Relaxed surfaces of K2HoCl5 (Pnma)

Miller indices refer to the conventional cell with roughly a = 12.4 Å, b = 8.4 Å, c = 7.8 Å. A slab's termination, or an adsorbate's site, needn't be the most stable one. Unless it was free, the lattice is the bulk crystal's, which may come from another functional.

A (011) slab (40 Cl, 8 Ho and 16 K atoms), relaxed in r2SCAN+rVV10:
64
Lattice="11.528 0 0 0 12.4205 0 0 0 26.4131" pbc="T T F"
K 10.518 8.438 7.856
K 4.754 10.193 7.856
Cl 4.335 6.994 8.148
Cl 10.099 11.637 8.148
Cl 7.418 8.622 8.296
Cl 1.654 10.008 8.296
Cl 3.174 0.58 9.049
Cl 8.938 5.63 9.049
Cl 6.363 0.097 9.309
Cl 0.599 6.113 9.309
Cl 0.317 2.273 9.49
Cl 6.081 3.938 9.49
Ho 6.427 6.525 9.585
Ho 0.663 12.106 9.585
K 8.707 2.112 9.696
K 2.943 4.098 9.696
K 2.392 8.206 10.762
K 8.156 10.425 10.762
Cl 10.842 8.809 10.931
Cl 5.078 9.822 10.931
Ho 10.368 6.219 11.299
Ho 4.604 12.411 11.299
Cl 4.639 6.306 11.503
Cl 10.403 12.324 11.503
Cl 7.851 7.29 11.704
Cl 2.087 11.341 11.704
Cl 3.591 2.232 12.237
Cl 9.355 3.978 12.237
Cl 6.924 0.829 12.456
Cl 1.16 5.381 12.456
K 0.414 2.24 12.733
K 6.178 3.97 12.733
K 5.35 8.45 13.68
K 11.114 10.181 13.68
Cl 10.368 7.04 13.957
Cl 4.604 11.591 13.957
Cl 2.173 8.442 14.176
Cl 7.937 10.188 14.176
Cl 9.441 1.079 14.709
Cl 3.677 5.131 14.709
Cl 1.125 0.096 14.91
Cl 6.889 6.114 14.91
Ho 6.924 0.009 15.114
Ho 1.16 6.201 15.114
Cl 6.449 2.598 15.482
Cl 0.686 3.612 15.482
K 3.372 1.996 15.651
K 9.136 4.214 15.651
K 8.585 8.323 16.717
K 2.821 10.308 16.717
Ho 10.865 0.314 16.828
Ho 5.101 5.896 16.828
Cl 5.447 8.483 16.923
Cl 11.211 10.148 16.923
Cl 10.929 6.307 17.105
Cl 5.165 12.323 17.105
Cl 2.59 6.79 17.365
Cl 8.354 11.841 17.365
Cl 9.874 2.412 18.117
Cl 4.11 3.798 18.117
Cl 1.429 0.783 18.265
Cl 7.193 5.427 18.265
K 6.774 2.227 18.557
K 1.01 3.983 18.557

A (011) slab with CO added as an adsorbate (1 C, 40 Cl, 8 Ho, 16 K and 1 O atoms), relaxed in r2SCAN+rVV10 with the first 44 atoms held:
66
Lattice="11.528 0 0 0 12.4205 0 0 0 26.4131" pbc="T T F"
K 10.518 8.438 6.606
K 4.754 10.193 6.606
Cl 4.335 6.994 6.898
Cl 10.099 11.637 6.898
Cl 7.418 8.622 7.046
Cl 1.654 10.008 7.046
Cl 3.174 0.58 7.799
Cl 8.938 5.63 7.799
Cl 6.363 0.097 8.059
Cl 0.599 6.113 8.059
Cl 0.317 2.273 8.24
Cl 6.081 3.938 8.24
Ho 6.427 6.525 8.335
Ho 0.663 12.106 8.335
K 8.707 2.112 8.446
K 2.943 4.098 8.446
K 2.392 8.206 9.512
K 8.156 10.425 9.512
Cl 10.842 8.809 9.681
Cl 5.078 9.822 9.681
Ho 10.368 6.219 10.049
Ho 4.604 12.411 10.049
Cl 4.639 6.306 10.253
Cl 10.403 12.324 10.253
Cl 7.851 7.29 10.454
Cl 2.087 11.341 10.454
Cl 3.591 2.232 10.987
Cl 9.355 3.978 10.987
Cl 6.924 0.829 11.206
Cl 1.16 5.381 11.206
K 0.414 2.24 11.483
K 6.178 3.97 11.483
K 5.35 8.45 12.43
K 11.114 10.181 12.43
Cl 10.368 7.04 12.707
Cl 4.604 11.591 12.707
Cl 2.173 8.442 12.926
Cl 7.937 10.188 12.926
Cl 9.441 1.079 13.459
Cl 3.677 5.131 13.459
Cl 1.125 0.096 13.66
Cl 6.889 6.114 13.66
Ho 6.924 0.009 13.864
Ho 1.16 6.201 13.864
Cl 6.446 2.59 14.229
Cl 0.685 3.607 14.231
K 3.377 2.003 14.381
K 9.136 4.202 14.384
K 8.612 8.291 15.394
K 2.822 10.332 15.424
Ho 10.864 0.305 15.578
Ho 5.111 5.905 15.627
Cl 5.475 8.517 15.632
Cl 11.213 10.139 15.668
Cl 10.926 6.288 15.856
Cl 5.161 12.323 15.855
Cl 2.565 6.818 16.089
Cl 8.353 11.832 16.11
Cl 9.88 2.395 16.875
Cl 4.113 3.776 16.883
Cl 7.31 5.319 16.931
Cl 1.433 0.77 17.014
K 6.79 2.185 17.292
K 1.003 3.96 17.292
C 4.895 6.657 18.091
O 4.843 6.979 19.169

A (011) slab with CO added as an adsorbate (1 C, 40 Cl, 8 Ho, 16 K and 1 O atoms), relaxed in r2SCAN+rVV10 with the first 44 atoms held:
66
Lattice="11.528 0 0 0 12.4205 0 0 0 26.4131" pbc="T T F"
K 10.518 8.438 6.606
K 4.754 10.193 6.606
Cl 4.335 6.994 6.898
Cl 10.099 11.637 6.898
Cl 7.418 8.622 7.046
Cl 1.654 10.008 7.046
Cl 3.174 0.58 7.799
Cl 8.938 5.63 7.799
Cl 6.363 0.097 8.059
Cl 0.599 6.113 8.059
Cl 0.317 2.273 8.24
Cl 6.081 3.938 8.24
Ho 6.427 6.525 8.335
Ho 0.663 12.106 8.335
K 8.707 2.112 8.446
K 2.943 4.098 8.446
K 2.392 8.206 9.512
K 8.156 10.425 9.512
Cl 10.842 8.809 9.681
Cl 5.078 9.822 9.681
Ho 10.368 6.219 10.049
Ho 4.604 12.411 10.049
Cl 4.639 6.306 10.253
Cl 10.403 12.324 10.253
Cl 7.851 7.29 10.454
Cl 2.087 11.341 10.454
Cl 3.591 2.232 10.987
Cl 9.355 3.978 10.987
Cl 6.924 0.829 11.206
Cl 1.16 5.381 11.206
K 0.414 2.24 11.483
K 6.178 3.97 11.483
K 5.35 8.45 12.43
K 11.114 10.181 12.43
Cl 10.368 7.04 12.707
Cl 4.604 11.591 12.707
Cl 2.173 8.442 12.926
Cl 7.937 10.188 12.926
Cl 9.441 1.079 13.459
Cl 3.677 5.131 13.459
Cl 1.125 0.096 13.66
Cl 6.889 6.114 13.66
Ho 6.924 0.009 13.864
Ho 1.16 6.201 13.864
Cl 6.448 2.599 14.234
Cl 0.685 3.613 14.238
K 3.369 2.002 14.406
K 9.14 4.214 14.402
K 8.59 8.312 15.459
K 2.823 10.323 15.451
Ho 10.861 0.309 15.579
Ho 5.102 5.907 15.575
Cl 5.456 8.492 15.671
Cl 11.212 10.143 15.668
Cl 10.934 6.311 15.856
Cl 5.163 12.329 15.856
Cl 2.596 6.815 16.103
Cl 8.351 11.832 16.109
Cl 9.86 2.401 16.869
Cl 4.106 3.816 16.873
Cl 1.425 0.773 17.017
Cl 7.189 5.433 17.018
K 6.769 2.233 17.307
K 0.986 3.971 17.339
C 2.608 5.753 19.323
O 3.435 6.415 19.704
